Relaxed point defects in Ag2Zn3F8 (C2/m)

Each is one defect in a periodic cell, named by the atoms that it adds and removes. Nearby atoms may have rearranged, and its site needn't be the most stable one. Unless it was free, the lattice is the bulk crystal's, which may come from another functional.

Ga in place of one Zn atom (Ag12F48GaZn17, charge +1), loosely relaxed in r2SCAN:
78
Lattice="0.5069 0 -10.5417 5.4706 9.3666 0.0689 5.4706 -9.3666 0.0689" pbc="T T T"
Zn 5.99 -3.148 -10.47
Ag 2.977 3.136 -10.473
Zn 6.008 3.126 -10.469
Ag 2.924 -3.091 -10.424
Ag 8.366 -0.017 -10.386
F 6.982 -4.591 -9.452
F 7.033 -1.766 -9.451
F 1.513 -1.333 -9.503
F 7.043 1.728 -9.455
F 7.04 4.522 -9.454
F 1.468 1.462 -9.446
F 4.821 -3.152 -8.771
F 4.835 3.115 -8.778
F 4.76 -0.012 -8.594
F 10.332 0.158 -8.624
F 4.754 6.242 -8.59
F 4.798 -6.384 -8.547
Ga 5.858 -7.761 -7.835
Zn 5.851 -4.725 -7.838
Zn 5.853 -1.512 -7.837
Zn 5.85 1.5 -7.837
Zn 5.853 4.725 -7.838
Zn 5.851 7.711 -7.838
F 6.904 -6.375 -7.123
F 6.944 -0.004 -7.079
F 6.952 6.248 -7.085
F 1.377 0.161 -7.043
F 6.881 -3.146 -6.903
F 6.869 3.12 -6.896
F 4.717 -4.588 -6.225
F 4.674 -1.762 -6.222
F 10.191 -1.329 -6.173
F 10.242 1.464 -6.226
F 4.657 1.733 -6.22
F 4.67 4.528 -6.218
Ag 8.78 -3.09 -5.252
Ag 3.337 -0.016 -5.287
Zn 5.713 -3.148 -5.205
Zn 0.256 0.004 -5.244
Zn 5.694 3.127 -5.204
Ag 8.726 3.132 -5.2
Ag 2.681 -3.14 -5.128
Ag 2.692 3.134 -5.109
Ag 8.114 -0.015 -5.042
F 1.299 -1.382 -4.271
F 1.278 1.404 -4.287
F 6.747 -4.546 -4.208
F 6.75 -1.758 -4.2
F 6.746 1.729 -4.213
F 6.741 4.522 -4.203
F 4.566 -3.144 -3.499
F 4.567 3.115 -3.484
F 10.033 0.005 -3.434
F 4.493 -6.261 -3.302
F 4.478 -0.011 -3.262
F 4.503 6.254 -3.313
Zn 5.599 -7.749 -2.565
Zn 5.596 -4.746 -2.566
Zn 5.6 -1.52 -2.565
Zn 5.597 1.506 -2.566
Zn 5.6 4.741 -2.566
Zn 5.595 7.751 -2.565
F 6.718 -0.004 -1.87
F 6.703 -6.254 -1.832
F 6.694 6.261 -1.821
F 1.16 0.012 -1.697
F 6.63 -3.138 -1.633
F 6.629 3.122 -1.648
F 4.444 -4.542 -0.926
F 4.449 -1.753 -0.93
F 9.894 -1.377 -0.859
F 4.445 1.735 -0.922
F 4.46 4.528 -0.926
F 9.92 1.408 -0.841
Ag 3.082 -0.014 -0.088
Zn 5.47 -9.361 0.047
Ag 8.515 -3.141 -0.002
Ag 8.504 3.133 -0.021

Ga in place of one Zn atom (Ag12F48GaZn17, charge -1), loosely relaxed in r2SCAN:
78
Lattice="0.5069 0 -10.5417 5.4706 9.3666 0.0689 5.4706 -9.3666 0.0689" pbc="T T T"
Ga 1.392 0.005 -10.472
Ag 2.87 -2.714 -10.407
Ag 8.581 0 -10.416
Ag 2.872 2.713 -10.412
F 6.995 -4.726 -9.513
F 7.231 -1.832 -9.474
F 7.233 1.832 -9.474
F 6.996 4.722 -9.511
F 1.282 -1.392 -9.122
F 1.276 1.405 -9.124
F 4.909 -3.08 -8.832
F 4.91 3.07 -8.832
F 4.997 -0.005 -8.685
F 4.491 -6.186 -8.604
F 4.495 6.178 -8.605
F 9.914 -0.003 -8.505
Zn 5.744 -4.762 -7.929
Zn 6 -1.513 -7.877
Zn 5.998 1.511 -7.879
Zn 5.747 4.76 -7.927
Zn 5.361 -7.761 -7.697
Zn 5.363 7.759 -7.701
F 7.089 0.003 -7.144
F 6.539 -6.257 -6.928
F 6.845 -3.191 -6.935
F 6.845 3.197 -6.936
F 6.543 6.263 -6.933
F 1.055 0.003 -6.833
F 4.492 -4.376 -6.317
F 4.495 4.379 -6.316
F 4.789 -1.607 -6.209
F 4.787 1.609 -6.211
F 9.765 -1.431 -5.966
F 9.765 1.431 -5.962
Zn 5.677 -3.136 -5.27
Ag 2.658 -3.037 -5.295
Ag 3.181 -0.001 -5.302
Ag 2.659 3.038 -5.296
Zn 5.678 3.136 -5.27
Zn 10.919 -0.001 -5.054
Ag 8.766 -3.384 -5.024
Ag 7.953 -0.003 -4.967
Ag 8.765 3.384 -5.025
F 1.135 -1.489 -4.457
F 1.138 1.487 -4.459
F 6.591 -4.653 -4.31
F 6.593 4.65 -4.307
F 6.895 -1.927 -4.193
F 6.893 1.921 -4.196
F 4.603 -3.104 -3.511
F 4.604 3.096 -3.512
F 4.751 -0.006 -3.417
F 9.958 -0.006 -3.308
F 4.407 -6.327 -3.032
F 4.406 6.32 -3.029
Zn 5.741 -7.756 -2.579
Zn 5.592 -4.738 -2.567
Zn 5.775 -1.528 -2.595
Zn 5.772 1.526 -2.6
Zn 5.595 4.738 -2.565
Zn 5.737 7.758 -2.576
F 1.388 0.002 -2.295
F 6.815 -6.177 -1.928
F 6.953 0.002 -1.928
F 6.816 6.185 -1.927
F 6.757 -3.191 -1.68
F 6.758 3.198 -1.681
F 4.453 -4.451 -0.941
F 4.752 -1.662 -0.926
F 4.75 1.663 -0.93
F 4.454 4.451 -0.94
F 5.011 -8.097 -0.721
F 5.009 8.106 -0.718
Ag 8.761 -2.921 -0.226
Ag 3.239 -0.001 -0.247
Ag 8.76 2.921 -0.226
Zn 5.641 -3.189 0.07
Zn 5.641 3.187 0.069

Ga in place of one Zn atom (Ag12F48GaZn17, charge +1), loosely relaxed in HSE06:
78
Lattice="0.5069 0 -10.5417 5.4706 9.3666 0.0689 5.4706 -9.3666 0.0689" pbc="T T T"
Zn 5.977 -3.151 -10.471
Ag 2.94 -3.137 -10.425
Ag 2.936 3.131 -10.42
Ag 8.233 -0.002 -10.347
F 1.481 -1.324 -9.619
F 1.485 1.319 -9.615
F 7.019 -4.547 -9.475
F 7.012 1.761 -9.452
F 7.022 4.54 -9.475
F 7.016 -1.767 -9.45
F 10.302 -0.01 -8.871
F 4.818 -3.133 -8.776
F 4.818 3.129 -8.778
F 4.774 -6.276 -8.598
F 4.777 6.269 -8.599
F 4.741 -0.002 -8.531
Zn 5.846 -7.731 -7.805
Zn 5.853 -4.733 -7.85
Zn 5.848 -1.522 -7.819
Zn 5.847 1.52 -7.819
Zn 5.86 4.73 -7.849
Zn 5.844 7.728 -7.801
F 6.987 6.257 -7.15
F 6.984 -6.256 -7.149
F 6.956 -0.001 -7.123
F 1.352 0 -7.045
F 6.87 -3.133 -6.902
F 6.873 3.131 -6.905
F 4.699 -4.551 -6.219
F 4.675 -1.755 -6.198
F 4.672 1.754 -6.2
F 4.703 4.55 -6.219
F 10.14 -1.377 -6.135
F 10.144 1.375 -6.136
Zn 0.255 -0.002 -5.272
Ag 3.346 -0.002 -5.328
Zn 5.722 -3.152 -5.199
Ag 2.674 -3.137 -5.162
Ag 8.774 -3.137 -5.244
Ag 2.673 3.134 -5.161
Zn 5.726 3.148 -5.203
Ag 8.776 3.133 -5.24
Ag 8.103 -0.002 -5.074
F 1.307 -1.38 -4.273
F 1.308 1.374 -4.27
F 6.745 -4.554 -4.184
F 6.776 -1.757 -4.203
F 6.773 1.75 -4.206
F 6.751 4.545 -4.184
F 4.576 -3.137 -3.498
F 4.578 3.129 -3.501
F 10.095 -0.002 -3.362
F 4.464 -6.264 -3.251
F 4.492 -0.003 -3.278
F 4.464 6.252 -3.256
Zn 5.612 -7.734 -2.598
Zn 5.591 -4.736 -2.553
Zn 5.6 -1.525 -2.584
Zn 5.6 1.518 -2.585
Zn 5.595 4.728 -2.555
Zn 5.605 7.728 -2.606
F 6.708 -0.003 -1.872
F 6.675 -6.272 -1.804
F 6.673 6.271 -1.81
F 6.631 -3.131 -1.626
F 6.632 3.128 -1.627
F 1.149 0.001 -1.54
F 4.436 -1.766 -0.95
F 4.434 1.765 -0.954
F 4.427 -4.545 -0.928
F 4.432 4.543 -0.928
F 9.967 -1.323 -0.791
F 9.96 1.317 -0.789
Ag 3.21 -0.001 -0.058
Ag 8.51 -3.138 0.018
Ga 0.005 0.001 -0.004
Ag 8.511 3.131 0.017
Zn 5.472 3.146 0.069

Ga in place of one Zn atom (Ag12F48GaZn17, charge -1), loosely relaxed in HSE06:
78
Lattice="0.5069 0 -10.5417 5.4706 9.3666 0.0689 5.4706 -9.3666 0.0689" pbc="T T T"
Zn 6.155 -3.176 -10.469
Ga 1.387 0.002 -10.45
Zn 6.155 3.175 -10.469
Ag 2.848 -2.705 -10.389
Ag 8.575 -0.001 -10.437
Ag 2.848 2.705 -10.391
F 6.988 -4.711 -9.504
F 7.242 -1.829 -9.474
F 7.242 1.827 -9.474
F 6.99 4.709 -9.505
F 1.281 -1.407 -9.113
F 1.276 1.41 -9.113
F 4.907 -3.066 -8.831
F 4.907 3.066 -8.831
F 4.995 -0.001 -8.665
F 4.473 -6.171 -8.602
F 4.476 6.17 -8.605
F 9.916 0 -8.516
Zn 5.729 -4.757 -7.922
Zn 6.009 -1.511 -7.873
Zn 6.007 1.511 -7.874
Zn 5.731 4.757 -7.922
Zn 5.342 -7.756 -7.708
Zn 5.344 7.755 -7.712
F 7.093 0.001 -7.136
F 6.519 -6.258 -6.934
F 6.834 -3.2 -6.932
F 6.834 3.2 -6.932
F 6.523 6.259 -6.937
F 1.057 0 -6.837
F 4.473 -4.373 -6.303
F 4.475 4.375 -6.303
F 4.779 -1.624 -6.212
F 4.779 1.625 -6.213
F 9.761 -1.418 -5.972
F 9.758 1.415 -5.97
Zn 5.677 -3.142 -5.263
Ag 2.634 -3.037 -5.317
Ag 3.196 0 -5.347
Ag 2.635 3.037 -5.318
Zn 5.677 3.143 -5.262
Zn 10.93 -0.001 -5.056
Ag 8.799 -3.357 -5.006
Ag 7.937 -0.002 -4.952
Ag 8.799 3.356 -5.007
F 1.128 -1.502 -4.466
F 1.129 1.5 -4.468
F 6.61 -4.645 -4.306
F 6.61 4.645 -4.305
F 6.891 -1.928 -4.199
F 6.892 1.926 -4.201
F 4.611 -3.106 -3.51
F 4.612 3.105 -3.51
F 4.732 -0.001 -3.428
F 9.969 -0.002 -3.311
F 4.419 -6.315 -3.014
F 4.418 6.314 -3.012
Zn 5.753 -7.762 -2.57
Zn 5.616 -4.741 -2.56
Zn 5.762 -1.522 -2.604
Zn 5.762 1.521 -2.606
Zn 5.617 4.741 -2.558
Zn 5.751 7.762 -2.569
F 1.416 -0.001 -2.339
F 6.952 0 -1.964
F 6.826 -6.187 -1.911
F 6.826 6.188 -1.909
F 6.757 -3.19 -1.68
F 6.758 3.189 -1.68
F 4.456 -4.423 -0.945
F 4.758 -1.652 -0.923
F 4.76 1.651 -0.924
F 4.456 4.421 -0.945
F 4.997 -8.107 -0.724
F 4.998 8.109 -0.722
Ag 3.271 0 -0.267
Ag 8.785 -2.963 -0.238
Ag 8.785 2.962 -0.237

Mg in place of one Ag atom (Ag11F48MgZn18, charge +1), loosely relaxed in r2SCAN:
78
Lattice="0.5069 0 -10.5417 5.4706 9.3666 0.0689 5.4706 -9.3666 0.0689" pbc="T T T"
Zn 5.935 -3.069 -10.47
Zn 5.932 3.069 -10.468
Ag 2.889 -3.275 -10.413
Ag 8.413 0.001 -10.402
Ag 2.888 3.277 -10.422
F 1.617 -1.406 -9.56
F 1.62 1.404 -9.556
F 6.902 -1.615 -9.465
F 6.899 1.614 -9.464
F 6.983 -4.407 -9.413
F 6.984 4.404 -9.412
F 4.762 -3.072 -8.736
F 10.443 0 -8.66
F 4.758 3.068 -8.735
F 4.757 -6.252 -8.617
F 4.751 6.248 -8.622
F 4.59 -0.002 -8.42
Zn 5.945 -7.709 -7.877
Zn 5.937 7.711 -7.883
Zn 5.77 -4.702 -7.835
Zn 5.743 -1.471 -7.799
Zn 5.737 1.475 -7.797
Zn 5.767 4.704 -7.838
F 6.952 -6.162 -7.141
F 6.948 6.17 -7.145
F 6.82 0.005 -6.979
F 6.708 -2.987 -6.841
F 1.776 0.003 -6.809
F 6.707 2.996 -6.84
F 4.616 -4.485 -6.199
F 4.616 4.489 -6.198
F 10.324 -1.407 -6.147
F 10.327 1.411 -6.146
F 4.381 -1.495 -5.993
F 4.381 1.498 -5.996
Zn 0.41 0.001 -5.335
Ag 8.734 3.004 -5.251
Ag 2.568 -3.382 -5.152
Zn 5.537 -3.013 -5.181
Ag 8.736 -3.004 -5.246
Mg 3.283 0.002 -5.207
Zn 5.536 3.016 -5.181
Ag 2.569 3.381 -5.146
Ag 8.194 0.002 -5.049
F 1.746 -1.276 -4.374
F 1.751 1.271 -4.375
F 6.709 -4.339 -4.191
F 6.654 -1.635 -4.222
F 6.65 1.636 -4.225
F 6.708 4.34 -4.187
F 4.358 -0.002 -3.525
F 10.306 -0.001 -3.501
F 4.706 -6.327 -3.444
F 4.488 -3.129 -3.449
F 4.489 3.127 -3.448
F 4.71 6.324 -3.439
Zn 5.834 -7.754 -2.622
Zn 5.598 -4.724 -2.565
Zn 5.492 -1.499 -2.588
Zn 5.489 1.503 -2.589
Zn 5.605 4.728 -2.558
Zn 5.839 7.759 -2.621
F 6.832 -6.194 -1.926
F 6.834 6.204 -1.916
F 1.287 0.007 -1.762
F 6.54 0.005 -1.825
F 6.602 -3.068 -1.615
F 6.601 3.075 -1.612
F 4.341 -1.748 -0.975
F 4.337 1.751 -0.975
F 4.482 -4.57 -0.917
F 10.041 -1.391 -0.944
F 10.044 1.402 -0.938
F 4.481 4.572 -0.916
Ag 8.525 -3.014 -0.034
Zn 0.074 0.001 -0.034
Ag 3.089 -0.001 0.023
Ag 8.523 3.019 -0.027

Mg in place of one Ag atom (Ag11F48MgZn18, charge -1), loosely relaxed in r2SCAN:
78
Lattice="0.5069 0 -10.5417 5.4706 9.3666 0.0689 5.4706 -9.3666 0.0689" pbc="T T T"
Ag 2.844 -3.414 -10.366
Zn 5.921 -3.11 -10.419
Ag 8.318 -0.02 -10.392
Zn 5.921 3.09 -10.45
Ag 2.849 3.437 -10.401
F 1.79 -1.373 -9.686
F 1.781 1.417 -9.655
F 6.74 -1.556 -9.467
F 6.72 1.524 -9.501
F 7.078 -4.273 -9.314
F 7.109 4.221 -9.348
F 4.71 -3.168 -8.717
F 10.635 -0.012 -8.654
F 4.713 3.159 -8.74
F 5 6.344 -8.675
F 4.984 -6.364 -8.625
F 4.423 -0.01 -8.428
Zn 6.365 7.791 -7.878
Zn 6.361 -7.791 -7.834
Zn 5.79 -4.765 -7.781
Zn 5.559 -1.503 -7.765
Zn 5.553 1.501 -7.79
Zn 5.816 4.757 -7.824
F 7.3 6.058 -7.417
F 7.245 -6.06 -7.293
F 6.61 0.011 -7.079
F 1.989 0.016 -6.963
F 6.547 -3.017 -6.803
F 6.587 3.016 -6.845
F 5.389 -7.817 -6.161
F 4.568 -4.668 -6.159
F 4.645 4.679 -6.173
F 5.497 7.723 -6.156
F 4.273 -1.539 -6.021
F 4.302 1.564 -6.026
Zn 10.001 -0.077 -5.413
Ag 2.422 -3.358 -5.234
Zn 5.359 -3.122 -5.153
Ag 8.771 -2.534 -5.183
Mg 3.087 0.019 -5.209
Ag 8.768 2.497 -5.176
Zn 5.438 3.127 -5.176
Ag 2.527 3.463 -5.162
Ag 7.649 -0.039 -4.906
F 2.019 1.397 -4.256
F 6.73 -4.26 -4.162
F 2.024 -1.345 -4.226
F 6.333 1.657 -4.163
F 6.807 4.261 -4.171
F 6.267 -1.662 -4.14
F 4.216 0.018 -3.454
F 10.638 0.004 -3.481
F 4.815 -6.336 -3.444
F 4.374 -3.296 -3.375
F 4.434 3.299 -3.407
F 4.854 6.327 -3.45
Zn 6.061 -7.764 -2.745
Zn 6.056 7.785 -2.727
Zn 5.634 -4.746 -2.537
Zn 5.206 -1.533 -2.522
Zn 5.25 1.536 -2.548
Zn 5.695 4.751 -2.547
F 6.932 -6.154 -1.93
F 6.94 6.19 -1.907
F 1.436 0.022 -1.703
F 6.215 0 -1.675
F 6.552 -3.033 -1.555
F 6.569 3.032 -1.583
F 10.124 -1.383 -0.988
F 10.145 1.436 -0.993
F 4.138 1.961 -0.975
F 4.141 -1.942 -0.926
F 4.572 -4.694 -0.824
F 4.613 4.699 -0.843
Zn 0.117 0.028 -0.086
Ag 3.21 0.025 -0.052
Ag 8.61 -2.904 -0.01
Ag 8.604 2.878 0.036

Mg in place of one Ag atom (Ag11F48MgZn18, charge +1), loosely relaxed in HSE06:
78
Lattice="0.5069 0 -10.5417 5.4706 9.3666 0.0689 5.4706 -9.3666 0.0689" pbc="T T T"
Zn 5.937 -3.068 -10.461
Zn 5.936 3.066 -10.461
Ag 2.862 -3.264 -10.407
Ag 8.38 0.003 -10.396
Ag 2.861 3.265 -10.415
F 1.617 -1.396 -9.562
F 1.624 1.398 -9.561
F 6.911 -1.617 -9.468
F 6.907 1.617 -9.466
F 6.993 -4.402 -9.404
F 6.991 4.401 -9.403
F 4.756 -3.066 -8.739
F 10.446 0 -8.668
F 4.754 3.065 -8.738
F 4.756 -6.251 -8.601
F 4.752 6.251 -8.604
F 4.592 -0.001 -8.419
Zn 5.951 -7.715 -7.882
Zn 5.944 7.716 -7.881
Zn 5.761 -4.688 -7.836
Zn 5.749 -1.477 -7.807
Zn 5.744 1.479 -7.803
Zn 5.759 4.69 -7.836
F 6.944 -6.155 -7.152
F 6.941 6.158 -7.155
F 6.818 0.001 -6.989
F 6.711 -2.987 -6.841
F 1.777 0.004 -6.799
F 6.709 2.993 -6.842
F 4.601 -4.466 -6.198
F 4.6 4.471 -6.198
F 10.327 -1.404 -6.148
F 10.331 1.406 -6.149
F 4.38 -1.495 -5.992
F 4.381 1.496 -5.991
Ag 8.762 -3.014 -5.256
Zn 0.413 -0.001 -5.331
Ag 8.759 3.016 -5.264
Ag 2.541 -3.347 -5.153
Zn 5.545 -3.009 -5.183
Mg 3.3 0 -5.206
Zn 5.546 3.016 -5.182
Ag 2.542 3.349 -5.146
Ag 8.172 0.002 -5.049
F 1.756 -1.259 -4.36
F 1.761 1.256 -4.363
F 6.718 -4.338 -4.193
F 6.656 -1.637 -4.217
F 6.653 1.64 -4.218
F 6.721 4.343 -4.19
F 4.491 -3.129 -3.456
F 4.352 0.002 -3.517
F 10.307 0.001 -3.5
F 4.491 3.129 -3.455
F 4.714 -6.323 -3.438
F 4.716 6.324 -3.432
Zn 5.833 -7.763 -2.618
Zn 5.602 -4.721 -2.563
Zn 5.485 -1.506 -2.588
Zn 5.484 1.51 -2.587
Zn 5.608 4.723 -2.559
Zn 5.836 7.767 -2.618
F 6.834 -6.198 -1.94
F 6.834 6.203 -1.931
F 1.29 0.004 -1.756
F 6.526 0.002 -1.83
F 6.593 -3.068 -1.611
F 6.594 3.073 -1.61
F 4.331 -1.756 -0.975
F 4.327 1.757 -0.975
F 4.481 -4.562 -0.917
F 10.034 -1.388 -0.947
F 10.035 1.397 -0.945
F 4.481 4.563 -0.916
Ag 8.548 -3.025 -0.045
Zn 0.073 0.004 -0.041
Ag 3.111 -0.001 0.02
Ag 8.548 3.029 -0.035

Mg in place of one Ag atom (Ag11F48MgZn18, atomic moments summing to 0.5 μB), loosely relaxed in HSE06:
78
Lattice="0.5069 0 -10.5417 5.4706 9.3666 0.0689 5.4706 -9.3666 0.0689" pbc="T T T"
Zn 5.934 -3.074 -10.46
Zn 5.931 3.073 -10.459
Ag 2.86 -3.292 -10.413
Ag 8.378 0.003 -10.371
Ag 2.859 3.293 -10.419
F 1.636 -1.4 -9.571
F 1.638 1.402 -9.569
F 6.875 -1.612 -9.46
F 6.872 1.612 -9.458
F 6.986 -4.396 -9.392
F 6.985 4.395 -9.392
F 4.745 -3.066 -8.732
F 10.474 0.002 -8.66
F 4.742 3.067 -8.731
F 4.756 -6.247 -8.6
F 4.753 6.248 -8.602
F 4.56 0 -8.409
Zn 5.968 -7.703 -7.891
Zn 5.963 7.704 -7.894
Zn 5.756 -4.695 -7.827
Zn 5.727 -1.47 -7.796
Zn 5.724 1.473 -7.794
Zn 5.754 4.696 -7.828
F 6.971 -6.15 -7.157
F 6.969 6.153 -7.162
F 6.805 0.002 -6.986
F 6.692 -2.99 -6.844
F 1.806 0.002 -6.787
F 6.691 2.994 -6.844
F 4.597 -4.469 -6.191
F 10.364 -1.419 -6.163
F 10.365 1.42 -6.162
F 4.598 4.473 -6.19
F 4.366 -1.492 -5.99
F 4.366 1.496 -5.991
Ag 8.762 -2.98 -5.269
Zn 0.4 0 -5.34
Ag 8.763 2.983 -5.273
Zn 5.54 -3.009 -5.175
Mg 3.297 0.002 -5.209
Zn 5.541 3.015 -5.174
Ag 2.539 -3.371 -5.146
Ag 2.541 3.372 -5.141
Ag 8.166 0.002 -5.02
F 1.771 -1.253 -4.376
F 1.774 1.252 -4.376
F 6.711 -4.329 -4.187
F 6.622 -1.625 -4.212
F 6.621 1.629 -4.212
F 6.711 4.334 -4.183
F 4.472 -3.131 -3.451
F 4.317 0.001 -3.515
F 10.342 0.001 -3.489
F 4.471 3.134 -3.451
F 4.719 -6.323 -3.439
F 4.718 6.325 -3.435
Zn 5.868 -7.753 -2.631
Zn 5.599 -4.729 -2.561
Zn 5.464 -1.505 -2.583
Zn 5.463 1.507 -2.584
Zn 5.601 4.731 -2.557
Zn 5.869 7.756 -2.63
F 6.873 -6.187 -1.961
F 6.872 6.191 -1.955
F 1.327 0.003 -1.762
F 6.495 0.002 -1.815
F 6.576 -3.072 -1.621
F 6.575 3.074 -1.619
F 4.311 -1.771 -0.973
F 10.087 -1.405 -0.964
F 10.088 1.412 -0.963
F 4.31 1.771 -0.974
F 4.485 -4.581 -0.906
F 4.483 4.581 -0.905
Ag 8.554 -2.979 -0.056
Ag 8.553 2.984 -0.052
Zn 0.076 0.002 -0.047
Ag 3.118 0 0.019

Mg in place of one Ag atom (Ag11F48MgZn18, charge -1), loosely relaxed in HSE06:
78
Lattice="0.5069 0 -10.5417 5.4706 9.3666 0.0689 5.4706 -9.3666 0.0689" pbc="T T T"
Ag 2.819 -3.395 -10.359
Zn 5.923 -3.107 -10.424
Ag 8.288 -0.015 -10.385
Zn 5.918 3.09 -10.448
Ag 2.816 3.414 -10.395
F 1.797 -1.365 -9.675
F 1.783 1.408 -9.647
F 6.748 -1.559 -9.468
F 6.719 1.529 -9.498
F 7.11 4.223 -9.356
F 7.082 -4.269 -9.322
F 4.715 -3.161 -8.725
F 4.718 3.164 -8.739
F 4.979 -6.362 -8.613
F 10.641 -0.006 -8.648
F 4.995 6.351 -8.649
F 4.421 -0.006 -8.435
Zn 6.374 7.794 -7.866
Zn 6.367 -7.785 -7.825
Zn 5.785 -4.759 -7.782
Zn 5.56 -1.497 -7.772
Zn 5.553 1.496 -7.785
Zn 5.82 4.756 -7.821
F 7.3 6.054 -7.415
F 7.245 -6.052 -7.302
F 6.619 0.006 -7.088
F 2.001 0.018 -6.965
F 6.589 3.008 -6.852
F 6.549 -3.018 -6.819
F 5.401 -7.814 -6.152
F 4.572 -4.643 -6.161
F 4.645 4.653 -6.175
F 5.524 7.726 -6.137
F 4.279 -1.539 -6.019
F 4.307 1.56 -6.021
Zn 9.975 -0.075 -5.427
Ag 2.392 -3.348 -5.24
Zn 5.383 -3.118 -5.158
Ag 8.795 -2.542 -5.198
Mg 3.09 0.017 -5.211
Ag 8.791 2.513 -5.184
Zn 5.456 3.117 -5.177
Ag 2.502 3.445 -5.176
Ag 7.662 -0.04 -4.888
F 2.021 1.384 -4.261
F 6.734 -4.262 -4.16
F 2.035 -1.334 -4.215
F 6.346 1.654 -4.15
F 6.805 4.26 -4.173
F 6.275 -1.66 -4.131
F 4.213 0.022 -3.458
F 10.634 0.002 -3.479
F 4.808 -6.33 -3.438
F 4.374 -3.291 -3.386
F 4.437 3.298 -3.417
F 4.852 6.325 -3.438
Zn 6.056 -7.767 -2.76
Zn 6.057 7.785 -2.725
Zn 5.688 4.748 -2.551
Zn 5.623 -4.744 -2.541
Zn 5.194 -1.533 -2.53
Zn 5.241 1.538 -2.55
F 6.92 -6.159 -1.932
F 6.938 6.182 -1.905
F 1.429 0.02 -1.697
F 6.194 -0.003 -1.672
F 6.543 -3.033 -1.564
F 6.558 3.023 -1.585
F 10.121 -1.384 -0.981
F 10.128 1.422 -0.991
F 4.134 1.96 -0.973
F 4.139 -1.939 -0.923
F 4.569 -4.683 -0.825
F 4.603 4.686 -0.844
Zn 0.115 0.025 -0.082
Ag 3.224 0.026 -0.057
Ag 8.638 -2.921 -0.015
Ag 8.632 2.901 0.031

Al in place of one Zn atom (Ag12AlF48Zn17, charge -1), loosely relaxed in r2SCAN:
78
Lattice="0.5069 0 -10.5417 5.4706 9.3666 0.0689 5.4706 -9.3666 0.0689" pbc="T T T"
Zn 5.848 -3.059 -10.456
Zn 5.85 3.055 -10.459
Ag 3.822 -0.005 -10.354
Ag 8.22 -0.006 -10.421
Ag 2.87 -3.219 -10.261
Ag 2.867 3.221 -10.259
F 1.475 -1.272 -9.736
F 1.488 1.258 -9.725
F 7.06 -4.32 -9.461
F 6.692 -1.539 -9.459
F 6.714 1.548 -9.457
F 7.051 4.331 -9.468
F 10.336 -0.002 -9.077
F 4.817 -6.264 -8.691
F 4.762 -3.174 -8.685
F 4.764 3.162 -8.688
F 4.803 6.257 -8.684
F 4.491 0.001 -8.144
Zn 5.889 -7.731 -7.917
Zn 5.892 -4.741 -7.877
Zn 5.89 4.743 -7.877
Zn 5.877 7.735 -7.925
Zn 5.771 -1.518 -7.692
Zn 5.771 1.523 -7.696
F 7.141 -6.268 -7.399
F 7.132 6.281 -7.402
F 1.392 0.002 -7.18
F 6.869 -3.109 -6.877
F 6.848 0.006 -6.947
F 6.874 3.121 -6.882
F 4.878 -4.758 -6.158
F 10.234 -1.386 -6.227
F 10.25 1.403 -6.217
F 4.886 4.761 -6.152
F 4.564 -1.949 -6.134
F 4.568 1.956 -6.136
Ag 3.353 0.002 -5.541
Ag 2.65 -3.333 -5.316
Zn 0.333 0 -5.349
Ag 2.653 3.329 -5.308
Ag 8.779 -2.999 -5.199
Ag 8.781 2.995 -5.192
Zn 5.737 -3.254 -5.138
Zn 5.749 3.251 -5.139
Ag 8.136 -0.006 -4.905
F 1.4 -1.42 -4.371
F 1.411 1.408 -4.361
F 6.613 -1.709 -4.193
F 6.612 1.699 -4.195
F 6.823 -4.522 -4.039
F 6.835 4.514 -4.034
F 4.516 -3.247 -3.475
F 4.52 3.233 -3.479
F 10.256 -0.003 -3.392
F 4.274 -0.01 -3.337
F 4.553 -6.298 -3.23
F 4.548 6.281 -3.233
Zn 5.794 -7.731 -2.635
Zn 5.381 -1.525 -2.618
Zn 5.371 1.517 -2.622
Zn 5.781 7.726 -2.643
Zn 5.6 -4.753 -2.453
Zn 5.607 4.747 -2.454
F 6.771 -6.255 -1.763
F 6.447 0.004 -1.844
F 6.763 6.264 -1.762
F 6.524 -3.044 -1.595
F 6.525 3.046 -1.597
F 1.232 0.001 -1.492
F 4.198 -1.813 -1.005
F 4.199 1.806 -1.002
F 10.094 -1.263 -0.854
F 4.445 -4.615 -0.826
F 10.107 1.281 -0.843
F 4.444 4.609 -0.831
Ag 8.481 -2.94 -0.088
Al 0.055 0 -0.098
Ag 8.474 2.937 -0.075
